Relaxed structures: P-4m2 AlInP2(100) [zincblende (110)] on Fm-3m CeO2(110)

1 cell of AlInP2(100) on 1 of CeO2(110), with [010] along [1-10]; the film is strained by −4.1% and −4.7% in the plane and +3.5% along its normal. The learned potential PET-MAD placed the film on the substrate, for up to three pairs of terminations. DFT then relaxed up to 6 Å on each side of the interface, with the rest of the substrate held and the rest of the film rigid, and the same atoms of each slab alone.

The strained slab of P-4m2 AlInP2(100) [zincblende (110)] alone (5 Al, 5 In and 10 P atoms), relaxed in r2SCAN+rVV10:
20
Lattice="3.8341 0 0 0 5.4222 0 0 0 33.6" pbc="T T F"
P 3.827 3.537 7.219
Al 1.91 2.481 7.955
In 3.828 4.765 9.462
P 1.911 0.923 9.678
P 3.827 3.437 11.639
Al 1.91 2.118 11.719
P 1.909 0.95 13.757
In 3.825 4.801 13.758
Al 1.909 2.095 15.826
P 3.826 3.393 15.828
P 1.909 0.95 17.897
In 3.825 4.801 17.897
Al 1.909 2.095 19.966
P 3.826 3.393 19.968
In 3.827 4.825 21.997
P 1.911 0.976 22.053
P 3.83 3.417 24.078
Al 1.913 2.111 24.165
In 3.823 5.215 25.762
P 1.908 1.186 26.352

The interface (5 Al, 10 Ce, 5 In, 20 O and 10 P atoms), relaxed in r2SCAN+rVV10:
50
Lattice="3.8341 0 0 0 5.4222 0 0 0 51.84" pbc="T T F"
O 0 1.415 6.699
O 3.826 3.987 6.703
Ce 1.918 2.706 6.827
Ce 0.001 5.419 8.463
O 1.92 1.36 8.574
O 1.917 4.057 8.574
O 0.001 1.354 10.49
Ce 1.918 2.711 10.534
O 3.833 4.06 10.489
Ce 0 0 12.398
O 1.917 1.355 12.398
O 1.917 4.067 12.398
O 0 1.355 14.315
Ce 1.917 2.711 14.315
O 0 4.067 14.315
Ce 0 0 16.232
O 1.917 1.355 16.232
O 1.917 4.067 16.232
O 0 1.355 18.149
Ce 1.917 2.711 18.149
O 0 4.067 18.149
Ce 0 5.417 20.049
O 1.917 1.362 20.089
O 1.917 4.074 20.052
O 0 4.034 21.912
Ce 1.917 2.734 22.013
O 0 1.331 22.062
O 1.917 4.159 23.681
Ce 0 5.37 23.812
O 1.917 1.332 24.23
In 1.916 2.357 26.127
P 3.833 3.893 26.3
P 1.915 0.885 28.216
Al 3.832 4.988 28.357
In 1.915 2.269 30.317
P 3.832 3.847 30.406
P 1.915 0.907 32.44
Al 3.831 5.032 32.438
In 1.913 2.315 34.509
P 3.83 3.886 34.509
P 1.915 0.907 36.579
Al 3.831 5.032 36.578
In 1.913 2.315 38.649
P 3.83 3.886 38.648
Al 3.833 5.061 40.679
P 1.916 0.949 40.756
P 0 3.861 42.71
In 1.918 2.292 42.924
Al 3.827 5.418 44.431
P 1.911 1.046 45.158

The strained slab of P-4m2 AlInP2(100) [zincblende (110)] alone (5 Al, 5 In and 10 P atoms), relaxed in r2SCAN+rVV10:
20
Lattice="3.8341 0 0 0 5.4222 0 0 0 33.6" pbc="T T F"
P 3.827 4.129 7.229
In 1.91 2.723 7.801
Al 3.828 5.038 9.42
P 1.911 0.935 9.507
P 3.828 3.924 11.542
In 1.911 2.346 11.587
P 1.911 0.921 13.634
Al 3.827 5.045 13.632
In 1.909 2.329 15.703
P 3.827 3.9 15.703
P 1.911 0.921 17.773
Al 3.827 5.045 17.771
In 1.909 2.329 19.843
P 3.827 3.9 19.842
Al 3.829 5.075 21.873
P 1.913 0.963 21.95
P 3.83 3.875 23.904
In 1.914 2.305 24.118
Al 3.824 0.01 25.625
P 1.908 1.059 26.352
